Relaxed structures from a DFT study of these cases:
- an O vacancy near the interface of amorphous Al2O3 on amorphous InGa3Zn2O8
- an O vacancy with added H near the interface of amorphous Al2O3 on amorphous InGa3Zn2O8

They can include metastable forms and reference structures, such as a clean host or a free molecule. Learned potentials proposed many of the starting structures, and made any amorphous part.

A periodic cell (Al52Ga30HIn10O157Zn20, charge +3), relaxed in r2SCAN:
270
Lattice="11 0 0 0 11 0 0 0 25.3497" pbc="T T T"
Ga 8.328 3.905 0.25
O 7.847 9.374 0.222
O 0.288 9.914 0.287
In 2.511 3.912 0.435
Zn 7.445 0.293 0.6
Zn 3.598 0.706 0.692
O 5.587 7.198 0.682
Ga 5.538 5.241 0.932
Ga 9.584 9.117 0.92
Ga 3.456 7.352 0.988
O 8.957 5.482 1.099
O 5.803 3.212 1.186
O 3.685 5.474 1.169
In 10.997 6.206 1.239
O 1.532 7.738 1.199
O 9.002 2.85 1.617
O 3.001 2.316 1.696
Zn 10.946 2.885 1.714
O 3.308 10.126 1.735
O 0.393 1.006 1.767
Zn 1.463 9.706 1.901
O 9.012 10.564 2.125
O 6.279 0.378 2.172
O 0.793 4.491 2.34
O 9.893 7.817 2.326
Ga 6.071 2.124 2.6
Zn 8.32 6.464 2.687
O 6.052 5.527 2.76
O 3.973 7.843 2.764
O 7.272 8.037 3.049
Ga 10.322 0.381 3.144
Zn 8.687 3.778 3.226
Ga 5.657 7.298 3.304
Ga 3.905 9.913 3.44
In 7.327 10.046 3.425
Ga 2.849 2.035 3.475
O 0.42 9.854 3.626
Zn 4.791 4.616 3.846
O 7.317 2.514 3.918
O 4.683 2.588 3.855
O 0.979 6.75 3.891
Ga 10.738 8.096 3.956
Ga 1.293 4.858 4.08
O 2.92 0.375 4.162
O 8.796 5.336 4.247
O 10.102 1.861 4.287
Zn 2.829 7.164 4.258
O 5.47 9.823 4.406
O 1.786 2.982 4.613
O 3.153 5.247 4.666
O 8.675 10.723 4.914
O 3.005 8.915 5.026
Ga 8.403 1.594 5.147
Zn 1.659 10.339 5.136
O 5.269 7.249 5.158
Ga 5.571 2.542 5.521
O 5.985 4.343 5.581
O 10.155 8.078 5.678
Zn 10.817 2.959 5.833
O 0.602 4.777 5.858
Ga 4.66 8.863 5.927
O 6.762 1.268 6.106
In 7.909 5.093 6.132
O 8.841 2.992 6.426
Zn 4.903 5.876 6.394
In 2.539 3.916 6.499
Zn 10.871 6.416 6.629
O 4.151 2.478 6.735
In 9.243 9.659 6.662
O 0.83 10.321 6.83
O 4.619 10.454 6.98
Ga 6.386 10.872 7.234
O 7.239 9.267 7.325
O 1.066 2.577 7.515
O 9.239 5.881 7.465
O 3.727 5.12 7.743
O 6.407 6.008 7.681
O 1.348 7.111 7.73
Zn 1.647 0.738 7.784
O 4.306 8.08 7.759
O 9.127 0.418 7.924
Ga 1.034 8.852 7.98
In 8.134 2.261 8.331
Ga 4.548 1.94 8.438
O 6.232 1.158 8.644
O 10.222 9.072 8.561
Zn 3.043 6.744 8.7
In 6.251 7.859 8.749
Ga 3.977 9.804 8.664
O 3.276 0.722 8.892
Ga 5.526 4.836 8.945
O 7.207 3.971 9.191
Zn 8.846 5.161 9.164
O 2.232 9.437 9.239
Ga 0.44 2.742 9.277
O 9.722 3.287 9.516
Ga 9.82 10.914 9.616
O 0.447 0.883 9.74
O 4.534 3.314 9.656
O 5.468 9.649 9.809
O 4.905 6.316 9.938
Ga 9.582 7.977 9.895
O 7.857 7.426 9.97
O 1.568 3.953 10.117
Zn 6.5 0.226 10.415
O 8.377 0.924 10.424
O 10.13 6.292 10.35
Zn 2.23 0.085 10.5
O 2.347 6.971 10.795
Ga 3.18 3.333 10.893
O 9.937 9.509 11.006
In 0.847 5.596 11.171
In 8.897 2.663 11.456
O 2.596 1.74 11.562
Zn 7.869 6.391 11.63
Ga 4.401 6.371 11.721
O 3.013 9.951 11.871
O 5.57 0.98 11.96
O 8.296 4.551 12.121
O 3.636 4.657 12.098
Ga 2.272 8.329 12.09
O 10.727 2.697 12.361
O 6.098 6.801 12.392
Zn 4.704 10.342 12.544
Ga 1.192 1.542 12.726
Ga 9.965 9.038 12.774
O 3.624 7.487 13.049
O 8.479 7.916 12.974
O 0.591 8.113 13.035
O 0.337 5.404 13.191
O 8.183 1.662 13.396
Ga 6.314 1.83 13.362
O 0.874 10.943 13.511
Ga 6.693 8.06 13.59
O 6.174 3.631 13.656
Zn 4.244 4.113 13.802
Al 7.836 4.339 13.796
O 6.261 9.92 13.768
Al 0.021 3.789 13.853
O 1.501 2.791 13.999
Al 0.496 6.798 14.278
H 8.548 9.778 14.409
O 9.483 10.042 14.354
O 9.377 3.877 14.6
Ga 9.239 1.01 14.785
O 7.46 5.753 14.779
Al 3.64 7.441 14.869
O 5.496 1.394 15.046
O 3.158 9.301 14.998
Al 1.731 10.456 14.985
O 4.203 5.661 15.05
O 1.994 6.626 15.109
O 5.728 7.62 15.153
Al 6.284 10.835 15.328
O 3.321 3.394 15.534
O 10.236 7.185 15.452
Al 5.85 5.811 15.7
O 10.513 1.861 15.794
Al 1.555 2.459 15.769
O 0.73 4.195 15.797
Al 2.495 5.041 15.815
O 7.912 0.274 15.936
O 2.275 0.86 15.904
Al 8.611 6.516 15.939
O 8.223 8.327 16.105
O 0.543 9.646 16.064
Al 4.808 2.675 16.199
Al 9.962 8.849 16.23
Al 9.831 3.526 16.389
O 5.854 4.118 16.495
O 5.596 9.796 16.514
Al 3.918 9.364 16.634
Al 6.55 8.283 16.795
O 8.957 5.077 16.937
O 3.887 7.626 16.866
O 8.119 2.733 16.962
O 6.793 6.429 17.154
Al 7.357 4.253 17.424
Al 7.935 1.101 17.56
O 2.561 5.255 17.55
O 4.358 1.876 17.654
O 1.596 2.512 17.702
O 2.865 10.181 17.65
Al 1.158 9.615 17.79
Al 2.721 0.988 17.92
Al 2.833 6.927 18.112
O 10.184 9.068 18.125
O 10.376 3.419 18.184
O 1.387 7.927 18.201
O 6.529 0.522 18.382
O 9.417 0.762 18.44
Al 1.242 4.282 18.364
O 6.881 8.526 18.508
O 0.914 0.19 18.581
Al 10.964 1.763 18.553
O 0.165 5.683 18.57
Al 9.512 5.016 18.962
Al 7.287 6.816 18.967
O 9.038 6.825 19.022
Al 10.798 7.377 18.994
O 7.564 4.721 19.099
Al 5.166 1.49 19.252
Al 9.509 10.243 19.385
O 4.674 9.302 19.582
Al 6.381 9.951 19.568
O 3.385 0.916 19.671
O 3.49 6.743 19.711
O 1.954 4.205 20.053
O 5.98 6.375 20.069
O 0.531 1.892 20.241
O 6.036 2.82 20.159
O 8.032 10.171 20.26
Al 1.061 0.141 20.488
Al 6.175 4.622 20.547
O 5.663 0.386 20.648
Al 4.914 7.792 20.568
O 2.134 9.706 20.584
O 9.854 4.704 20.675
O 0.212 7.456 20.702
Al 3.819 10.437 20.68
Al 3.001 5.465 20.811
O 10.518 10.309 20.784
Al 1.385 3 21.255
O 6.344 8.664 21.348
O 4.422 4.563 21.372
Al 1.77 8.139 21.548
Al 6.653 1.674 21.564
Al 0.113 5.787 21.582
O 8.333 2.356 21.944
O 1.869 6.234 21.916
O 3.654 8.163 21.851
Al 7.671 9.615 21.919
O 7.247 4.876 22.017
Al 8.911 4.196 22.104
O 1.069 0.418 22.275
O 2.757 2.436 22.263
O 0.497 3.978 22.389
O 3.934 10.888 22.501
Al 10.682 10.202 22.617
Al 4.198 3.378 22.674
O 9.158 9.071 22.742
O 7.071 0.121 22.779
O 9.84 5.963 22.834
O 5.687 2.45 22.856
O 0.875 8.834 23.04
Al 2.54 0.818 23.059
Al 6.638 5.774 23.424
O 5.061 6.378 23.372
Al 4.26 7.89 23.46
Al 5.414 10.803 23.511
Al 8.748 1.718 23.564
Al 9.321 7.469 23.557
O 10.055 0.548 23.914
O 9.326 3.587 23.913
O 7.633 7.133 23.995
Al 0.098 3.983 24.072
O 5.474 9.114 24.053
O 4.096 3.49 24.436
O 2.953 8.028 24.627
O 2.159 0.568 24.719
Al 5.748 2.589 24.758
O 6.708 4.608 24.809
Al 1.129 8.409 24.789
O 5.192 0.841 24.924
O 7.57 1.957 24.877
O 0.965 5.194 24.989
O 10.335 7.721 24.995
Al 6.642 8.204 25.04
O 0.586 2.63 25.102
Al 0.462 0.774 25.26

A periodic cell (Al52Ga30HIn10O157Zn20, charge +1), relaxed in r2SCAN:
270
Lattice="11 0 0 0 11 0 0 0 25.3497" pbc="T T T"
Ga 8.371 3.901 0.227
O 7.876 9.385 0.234
O 0.299 9.922 0.295
In 2.53 3.906 0.424
Zn 7.561 0.338 0.7
Zn 3.621 0.672 0.67
O 5.624 7.2 0.743
Ga 9.6 9.103 0.925
Ga 5.549 5.238 0.96
Ga 3.45 7.347 1.007
O 8.961 5.463 1.143
O 5.8 3.191 1.21
O 3.693 5.473 1.162
In 10.992 6.199 1.232
O 1.526 7.735 1.202
O 8.982 2.816 1.615
O 3.006 2.291 1.666
Zn 10.926 2.887 1.683
O 3.308 10.104 1.73
O 0.382 1.009 1.767
Zn 1.459 9.703 1.908
O 8.991 10.562 2.141
O 6.263 0.341 2.162
O 0.787 4.476 2.321
O 9.869 7.799 2.32
Ga 6.015 2.079 2.615
Zn 8.309 6.401 2.739
O 6.003 5.492 2.806
O 3.939 7.82 2.792
Ga 10.305 0.389 3.142
O 7.264 7.98 3.131
Zn 8.661 3.652 3.274
Ga 5.625 7.266 3.341
Ga 2.8 1.998 3.44
In 7.282 10.003 3.44
Ga 3.862 9.858 3.454
O 0.379 9.834 3.6
O 4.628 2.517 3.868
Zn 4.753 4.553 3.887
O 0.954 6.726 3.891
O 7.253 2.416 3.954
Ga 10.711 8.076 3.95
O 2.861 0.337 4.128
Ga 1.259 4.82 4.07
O 9.99 1.828 4.297
O 8.711 5.227 4.281
Zn 2.802 7.138 4.329
O 5.426 9.787 4.412
O 1.737 2.94 4.568
O 3.101 5.205 4.682
O 8.599 10.66 4.951
O 2.968 8.909 5.054
Zn 1.608 10.329 5.123
Ga 8.29 1.502 5.22
O 5.171 7.211 5.177
Ga 5.458 2.423 5.571
O 5.869 4.236 5.612
O 10.043 7.998 5.633
Zn 10.695 2.904 5.835
O 0.507 4.694 5.817
Ga 4.649 8.856 5.98
O 6.655 1.183 6.216
In 7.776 4.995 6.156
Zn 4.778 5.834 6.407
O 8.744 2.88 6.483
In 2.426 3.845 6.51
Zn 10.729 6.312 6.579
O 4.014 2.403 6.748
In 9.037 9.508 6.664
O 0.578 10.304 6.699
O 4.534 10.437 7.033
O 7.016 9.101 7.202
O 0.929 2.461 7.444
O 9.13 5.781 7.448
O 1.286 7.043 7.507
Ga 6.319 10.79 7.456
Zn 1.524 0.61 7.712
O 6.286 5.924 7.664
O 3.608 5.061 7.751
O 4.195 8.017 7.784
Ga 0.84 8.756 7.759
O 8.686 0.205 8.06
In 7.951 2.218 8.398
Ga 4.385 1.879 8.466
O 10.08 8.895 8.457
Zn 2.864 6.696 8.675
Ga 3.832 9.746 8.689
O 6.066 1.148 8.768
In 6.137 7.76 8.773
O 3.08 0.701 8.912
Ga 5.382 4.766 8.958
O 2.012 9.44 8.962
Ga 0.303 2.688 9.202
O 7.071 3.945 9.206
Zn 8.691 5.162 9.196
O 9.587 3.228 9.458
O 5.466 9.658 9.65
O 0.149 0.827 9.679
O 4.398 3.247 9.691
Ga 9.503 10.877 9.73
Ga 9.515 7.836 9.841
O 1.528 3.872 9.911
O 7.797 7.208 9.914
O 4.855 6.254 9.95
O 10.152 6.191 10.27
Zn 1.808 0.007 10.358
Zn 6.219 0.218 10.615
O 8.185 0.957 10.598
O 2.25 6.855 10.695
Ga 3.005 3.227 10.896
O 9.727 9.402 10.954
In 0.769 5.367 11.193
O 2.929 9.823 11.361
In 8.932 2.736 11.491
O 2.276 1.67 11.594
Zn 7.63 6.314 11.684
Ga 4.245 6.374 11.698
Ga 2.173 8.3 11.916
O 5.188 1.044 12.066
O 10.842 3.26 12.148
O 3.436 4.628 12.055
O 8.188 4.564 12.155
O 5.918 6.966 12.348
Zn 3.48 0.251 12.542
Ga 9.774 8.845 12.731
Ga 0.756 1.494 12.896
O 0.557 8.178 12.918
O 3.423 7.471 13.022
O 8.384 7.731 12.97
O 0.558 5.543 13.263
Ga 6.125 1.896 13.355
O 7.989 2.152 13.43
Ga 6.633 8.257 13.489
O 1.729 10.955 13.542
O 5.969 3.709 13.675
O 6.656 10.058 13.725
Al 7.813 4.1 13.823
Zn 4.092 4.179 13.773
Al 0.124 3.971 13.888
O 1.384 2.739 14.066
H 10.807 10.201 14.208
Al 0.691 6.966 14.26
O 9.908 9.846 14.334
Ga 9.53 1.276 14.584
O 9.506 3.833 14.642
O 7.536 5.609 14.787
Al 3.743 7.522 14.839
O 4.226 5.736 15.036
O 5.591 1.393 15.104
O 5.806 7.635 15.087
O 3.443 9.343 15.081
Al 2.091 10.507 15.187
O 2.091 6.817 15.257
Al 6.582 10.885 15.254
O 10.367 7.233 15.365
O 3.338 3.465 15.527
Al 5.912 5.813 15.621
O 8.199 0.45 15.818
O 0.846 4.341 15.823
Al 8.76 6.525 15.765
Al 1.566 2.55 15.854
Al 2.56 5.16 15.874
O 2.414 0.995 16.041
O 10.693 1.964 16.146
O 8.347 8.286 16.075
Al 10.065 8.926 16.073
O 0.746 9.687 16.057
Al 4.865 2.731 16.156
Al 9.921 3.623 16.466
O 5.896 4.16 16.484
O 5.845 9.847 16.46
Al 6.679 8.263 16.72
Al 4.18 9.4 16.718
O 9.076 5.209 16.935
O 8.205 2.891 16.998
O 4.115 7.681 16.992
O 6.816 6.424 17.14
Al 7.413 4.432 17.379
Al 8.102 1.215 17.454
O 2.668 5.339 17.614
O 3.023 10.234 17.631
O 4.459 1.979 17.654
O 1.717 2.638 17.778
Al 1.287 9.663 17.79
Al 2.833 1.077 17.921
O 10.297 9.133 18.076
Al 2.976 7.006 18.161
O 1.52 7.998 18.246
O 6.673 0.622 18.3
O 10.465 3.54 18.254
Al 0.051 1.831 18.438
Al 1.321 4.372 18.409
O 6.958 8.576 18.447
O 9.487 0.821 18.471
O 1.043 0.255 18.551
O 0.25 5.779 18.61
Al 7.369 6.876 18.934
Al 9.591 5.108 18.986
Al 10.882 7.471 18.981
O 7.632 4.835 19.088
O 9.117 6.918 19.082
Al 5.285 1.591 19.203
Al 9.57 10.27 19.341
Al 6.503 10.095 19.389
O 4.847 9.384 19.649
O 3.544 0.974 19.659
O 3.575 6.827 19.788
O 6.097 2.95 20.123
O 2.006 4.285 20.106
O 6.074 6.48 20.082
O 0.598 1.937 20.196
O 8.086 10.085 20.228
Al 1.099 0.201 20.458
Al 6.259 4.739 20.534
O 5.862 0.498 20.608
Al 5.023 7.867 20.647
O 2.219 9.785 20.575
O 9.897 4.755 20.7
O 0.305 7.536 20.698
Al 3.898 10.506 20.669
O 10.569 10.343 20.754
Al 3.061 5.534 20.854
Al 1.407 3.043 21.249
O 4.493 4.633 21.397
Al 6.694 1.854 21.482
Al 1.845 8.194 21.546
Al 0.163 5.86 21.569
O 6.364 8.613 21.621
O 3.703 8.238 21.89
Al 7.727 9.594 21.9
O 8.37 2.373 21.974
O 7.298 4.912 22.038
O 1.917 6.289 21.956
O 2.798 2.472 22.249
Al 8.982 4.239 22.159
O 1.116 0.456 22.255
O 0.518 3.996 22.403
O 4.034 10.961 22.471
Al 10.743 10.212 22.585
Al 4.239 3.416 22.664
O 9.219 9.081 22.72
O 5.733 2.484 22.842
O 9.898 6.057 22.801
O 7.222 0.123 22.856
Al 2.594 0.847 23.038
O 0.941 8.88 23.045
O 5.096 6.415 23.44
Al 8.557 1.388 23.467
Al 6.67 5.789 23.455
Al 4.304 7.935 23.494
Al 5.489 10.823 23.523
Al 9.34 7.5 23.561
O 10.058 0.5 23.877
O 9.34 3.775 23.949
Al 0.105 3.987 24.079
O 7.671 7.134 24.054
O 5.473 9.166 24.157
O 4.123 3.508 24.426
O 2.976 8.037 24.649
O 2.175 0.566 24.692
Al 5.775 2.617 24.768
O 6.703 4.593 24.832
Al 1.153 8.419 24.789
O 5.193 0.885 24.897
O 7.603 1.939 24.869
O 0.991 5.186 25
O 10.363 7.733 24.995
O 0.581 2.616 25.093
Al 6.661 8.212 25.079
Al 0.471 0.771 25.237

A periodic cell (Al52Ga30HIn10O157Zn20, charge +1), relaxed in r2SCAN:
270
Lattice="11 0 0 0 11 0 0 0 25.3497" pbc="T T T"
Ga 8.335 3.878 0.206
O 7.841 9.368 0.207
O 0.27 9.899 0.277
In 2.501 3.906 0.433
Zn 7.528 0.318 0.691
Zn 3.583 0.644 0.689
O 5.57 7.205 0.668
Ga 9.571 9.091 0.897
Ga 5.527 5.253 0.968
Ga 3.459 7.361 1.01
O 3.671 5.475 1.15
O 8.934 5.453 1.083
O 5.782 3.198 1.209
In 10.967 6.193 1.2
O 1.519 7.72 1.177
O 8.973 2.798 1.579
O 2.986 2.275 1.66
Zn 10.916 2.859 1.676
O 3.302 10.043 1.715
O 0.352 0.981 1.763
Zn 1.439 9.688 1.89
O 8.964 10.547 2.104
O 6.245 0.338 2.175
O 0.77 4.468 2.272
O 9.842 7.787 2.286
Ga 6.004 2.082 2.609
Zn 8.262 6.388 2.674
O 5.991 5.532 2.807
O 3.942 7.79 2.827
Ga 10.265 0.357 3.142
O 7.25 7.962 3.141
Zn 8.688 3.629 3.243
Ga 2.805 1.986 3.438
Ga 3.853 9.808 3.45
In 7.27 9.989 3.435
Ga 5.615 7.281 3.477
O 0.37 9.823 3.575
O 7.247 2.442 3.936
O 4.624 2.531 3.859
Zn 4.753 4.566 3.883
O 0.943 6.74 3.855
Ga 10.685 8.072 3.916
Ga 1.234 4.832 4.013
O 2.88 0.312 4.102
O 9.97 1.854 4.246
O 8.739 5.23 4.205
Zn 2.78 7.128 4.372
O 5.421 9.684 4.396
O 1.701 2.927 4.525
O 3.071 5.191 4.6
O 8.661 10.668 4.869
O 2.963 8.895 5.096
Zn 1.606 10.334 5.103
Ga 8.284 1.496 5.187
O 5.168 7.169 5.306
Ga 5.504 2.425 5.542
O 5.909 4.258 5.591
O 10.024 8.01 5.601
O 0.471 4.715 5.745
Zn 10.764 2.873 5.76
Ga 4.641 8.861 6.037
O 6.653 1.107 6.118
In 7.839 4.982 6.075
O 8.748 2.898 6.438
In 2.434 3.894 6.424
Zn 4.84 5.744 6.548
Zn 10.758 6.349 6.525
In 9.063 9.547 6.63
O 0.523 10.362 6.632
O 4.053 2.48 6.698
O 4.548 10.458 7.046
O 7.044 9.098 7.144
O 1.026 2.501 7.363
O 9.135 5.828 7.377
O 1.242 7.129 7.519
Ga 6.339 10.795 7.506
Zn 1.557 0.59 7.747
O 3.431 5.162 7.688
Ga 0.831 8.847 7.728
O 6.364 5.784 7.795
O 4.239 8.068 7.903
O 8.702 0.236 8.004
Ga 4.436 2.005 8.416
In 8.085 2.27 8.364
O 10.094 9.014 8.482
Zn 2.852 6.767 8.627
O 6.15 1.325 8.669
In 6.214 7.787 8.75
O 2.011 9.648 8.842
Ga 3.874 9.844 8.77
O 3.173 0.826 8.94
Ga 0.439 2.78 9.103
Zn 8.895 5.273 9.164
O 9.744 3.343 9.348
Ga 5.711 4.798 9.265
O 0.264 0.907 9.472
O 5.67 9.825 9.494
O 4.533 3.382 9.646
O 7.347 3.943 9.591
Ga 9.639 10.95 9.648
O 7.884 7.265 9.903
Ga 9.577 7.971 9.907
O 1.607 3.871 10.056
O 5.051 6.319 10.053
O 10.286 6.325 10.228
Zn 1.885 0.185 10.421
Zn 6.401 0.347 10.499
O 8.306 1.108 10.455
O 2.402 7.002 10.717
Ga 3.2 3.32 10.928
O 9.75 9.545 10.961
O 3.165 9.865 11.149
In 0.912 5.546 11.162
In 8.699 2.982 11.296
O 2.705 1.737 11.678
Ga 4.298 6.519 11.742
Zn 7.684 6.538 11.729
H 0.203 2.767 11.795
O 5.523 1.067 12.04
O 10.643 3.52 12.045
Ga 2.268 8.513 11.972
O 3.617 4.728 12.079
O 8.219 4.755 12.218
O 5.967 7.095 12.445
Zn 3.866 0.197 12.46
Ga 1.078 0.988 12.736
Ga 9.856 9.159 12.794
O 0.6 8.27 12.9
O 8.436 7.988 12.972
O 3.459 7.605 13.072
O 0.642 5.521 13.228
Ga 6.417 1.707 13.479
O 8.29 1.825 13.46
O 2.255 10.755 13.544
Ga 6.68 8.351 13.616
O 6.221 3.559 13.681
Zn 4.373 4.157 13.73
O 1.069 2.441 13.931
Al 0.095 3.944 13.872
Al 7.855 4.301 13.863
O 6.503 10.139 13.909
Al 0.723 6.987 14.188
O 9.784 10.138 14.384
O 9.461 3.982 14.628
Ga 9.304 0.932 14.796
O 7.49 5.727 14.841
Al 3.755 7.518 14.895
O 4.261 5.723 14.985
O 5.571 1.407 15.173
O 2.091 6.761 15.229
O 10.342 7.28 15.231
O 5.824 7.679 15.197
O 3.502 9.241 15.308
Al 2.178 10.391 15.257
O 3.331 3.403 15.356
Al 6.384 10.852 15.486
O 0.869 4.222 15.635
Al 1.454 2.442 15.718
Al 5.875 5.889 15.723
Al 2.557 5.075 15.758
Al 8.801 6.536 15.788
Al 10.037 9.007 15.861
O 8.015 0.333 16.046
O 2.331 0.954 16.028
O 10.477 1.882 15.964
O 0.725 9.638 16.046
O 8.373 8.277 16.142
Al 4.798 2.734 16.174
Al 9.753 3.533 16.421
O 5.819 4.189 16.507
O 5.767 9.781 16.693
Al 6.723 8.262 16.831
O 9.03 5.179 16.942
O 8.083 2.867 17.004
Al 4.136 9.25 17.009
O 4.107 7.511 17.088
O 6.795 6.411 17.238
Al 7.339 4.444 17.41
O 2.602 5.214 17.523
Al 7.978 1.218 17.601
O 2.891 10.209 17.644
O 4.354 1.98 17.668
O 1.588 2.579 17.712
Al 1.165 9.608 17.811
Al 2.728 1.042 17.903
Al 2.875 6.861 18.142
O 10.386 3.481 18.185
O 1.481 7.928 18.227
O 10.305 9.121 18.186
O 6.562 0.611 18.412
Al 1.28 4.302 18.378
O 9.432 0.842 18.51
Al 10.989 1.807 18.515
O 0.954 0.233 18.571
O 0.226 5.72 18.592
O 6.992 8.536 18.567
Al 9.564 5.054 18.975
Al 7.353 6.826 19.015
Al 10.844 7.434 18.984
O 7.591 4.779 19.125
O 9.1 6.848 19.11
Al 5.174 1.544 19.228
Al 9.553 10.276 19.371
O 4.705 9.338 19.506
Al 6.436 9.992 19.555
O 3.425 0.946 19.663
O 3.516 6.735 19.762
O 1.982 4.231 20.08
O 6.025 6.427 20.126
O 0.55 1.922 20.228
O 6.034 2.875 20.152
O 8.073 10.229 20.27
Al 1.074 0.175 20.471
Al 4.93 7.823 20.548
Al 6.203 4.669 20.553
O 2.163 9.745 20.58
O 5.69 0.422 20.661
O 9.883 4.687 20.688
O 0.271 7.474 20.703
Al 3.847 10.469 20.662
O 10.543 10.329 20.789
Al 3.022 5.476 20.864
Al 1.393 3.014 21.258
O 6.326 8.764 21.335
O 4.449 4.573 21.403
Al 6.64 1.757 21.503
Al 1.797 8.161 21.536
Al 0.138 5.806 21.577
O 3.681 8.217 21.837
O 8.32 2.345 21.94
Al 7.708 9.633 21.897
O 7.261 4.866 22.036
O 1.895 6.255 21.962
Al 8.933 4.184 22.125
O 1.079 0.442 22.271
O 2.768 2.437 22.263
O 0.519 3.986 22.4
O 3.96 10.91 22.494
Al 10.709 10.201 22.598
Al 4.206 3.371 22.678
O 9.172 9.06 22.718
O 7.172 0.148 22.835
O 9.853 6.001 22.797
O 5.689 2.429 22.858
O 0.905 8.853 23.036
Al 2.551 0.818 23.059
O 5.079 6.414 23.347
Al 6.636 5.762 23.438
Al 8.558 1.452 23.478
Al 9.317 7.468 23.538
Al 4.268 7.918 23.454
Al 5.438 10.833 23.509
O 10.018 0.494 23.885
O 9.312 3.668 23.911
O 7.634 7.126 23.997
O 5.49 9.14 24.038
Al 0.078 3.955 24.068
O 4.092 3.487 24.434
O 2.967 8.039 24.629
O 2.142 0.535 24.711
Al 5.732 2.593 24.782
O 6.673 4.594 24.825
Al 1.139 8.403 24.777
O 5.16 0.852 24.918
O 7.555 1.933 24.872
O 0.957 5.168 24.974
O 10.338 7.712 24.969
Al 6.634 8.204 25.03
O 0.564 2.594 25.083
Al 0.438 0.752 25.242
